Relaxed crystal structures

ScGaAlN3 (Cc), relaxed in r2SCAN:
{"group": "Cc", "cell": {"a": 9.87, "b": 5.684, "c": 5.091, "beta": 90.05}, "sites": [["Sc", "4a", 0, 0.3227, 0.985], ["Ga", "4a", 0.1721, 0.833, -0.0013], ["Al", "4a", 0.8307, 0.8364, -0.0009], ["N", "4a", 0.182, 0.8418, 0.3815], ["N", "4a", 0.8232, 0.8536, 0.3691], ["N", "4a", 0.9968, 0.3132, 0.4066]]}

LaGaAlN3 (Cc), relaxed in r2SCAN:
{"group": "Cc", "cell": {"a": 10.304, "b": 5.876, "c": 5.38, "beta": 89.93}, "sites": [["La", "4a", 0, 0.2954, 0.98], ["Ga", "4a", 0.1781, 0.8313, 0], ["Al", "4a", 0.823, 0.8355, 0.0005], ["N", "4a", 0.2062, 0.8684, 0.3567], ["N", "4a", 0.7973, 0.8799, 0.3444], ["N", "4a", 0.9965, 0.2738, 0.4642]]}

LiGa2TaN4 (Pc), relaxed in r2SCAN:
{"group": "Pn", "cell": {"a": 6.561, "b": 5.633, "c": 5.198, "beta": 89.94}, "sites": [["Ta", "2a", 0, 0.1652, 0], ["Ga", "2a", 0.5022, 0.1738, 0.0007], ["Li", "2a", 0.2498, 0.6656, -0.0066], ["Ga", "2a", 0.7496, 0.6684, 0.0005], ["N", "2a", 0.0149, 0.1541, 0.3713], ["N", "2a", 0.4841, 0.1573, 0.375], ["N", "2a", 0.2505, 0.6605, 0.4041], ["N", "2a", 0.7497, 0.6901, 0.3744]]}

LaGaN2 (Pna21), relaxed in r2SCAN:
{"group": "Pna2_1", "cell": {"a": 6.148, "b": 7.281, "c": 5.616}, "sites": [["La", "4a", 0.3751, 0.1166, 0.48], ["Ga", "4a", 0.0714, 0.1306, -0.0062], ["N", "4a", 0.0179, 0.0948, 0.334], ["N", "4a", 0.3887, 0.1524, 0.9226]]}

MgGaSiN3 (Cc), relaxed in r2SCAN:
{"group": "Cc", "cell": {"a": 9.507, "b": 5.497, "c": 4.987, "beta": 90.06}, "sites": [["Mg", "4a", 0, 0.3313, 0.985], ["Ga", "4a", 0.1706, 0.8337, -0.0034], ["Si", "4a", 0.8353, 0.8383, -0.0077], ["N", "4a", 0.1915, 0.8309, 0.3842], ["N", "4a", 0.8229, 0.8694, 0.3462], ["N", "4a", 0.9907, 0.2996, 0.4052]]}

BeGaHfN3 (Cc), relaxed in r2SCAN:
{"group": "Cc", "cell": {"a": 9.745, "b": 5.52, "c": 4.943, "beta": 90.43}, "sites": [["Hf", "4a", 0, 0.3099, 0.985], ["Ga", "4a", 0.1836, 0.8245, -0.0026], ["Be", "4a", 0.8256, 0.8475, 1.0075], ["N", "4a", 0.1875, 0.8364, 0.3904], ["N", "4a", 0.829, 0.8687, 0.3561], ["N", "4a", 0.9986, 0.3205, 0.4093]]}

YGaAlN3 (Cc), relaxed in r2SCAN:
{"group": "Cc", "cell": {"a": 10.203, "b": 5.807, "c": 5.183, "beta": 90}, "sites": [["Y", "4a", 0, 0.3085, 0.983], ["Ga", "4a", 0.1757, 0.8323, 0.0061], ["Al", "4a", 0.8264, 0.8359, 0.0069], ["N", "4a", 0.1938, 0.855, 0.3792], ["N", "4a", 0.8106, 0.8666, 0.367], ["N", "4a", 0.9965, 0.2962, 0.4448]]}

MgGaTiN3 (Cc), relaxed in r2SCAN:
{"group": "Cc", "cell": {"a": 9.83, "b": 5.721, "c": 5.15, "beta": 89.96}, "sites": [["Mg", "4a", 0, 0.3336, 0.988], ["Ga", "4a", 0.1645, 0.8366, -0.0041], ["Ti", "4a", 0.8318, 0.8327, 0.99], ["N", "4a", 0.1774, 0.8432, 0.3738], ["N", "4a", 0.8223, 0.8448, 0.3672], ["N", "4a", 0.9964, 0.3118, 0.3975]]}
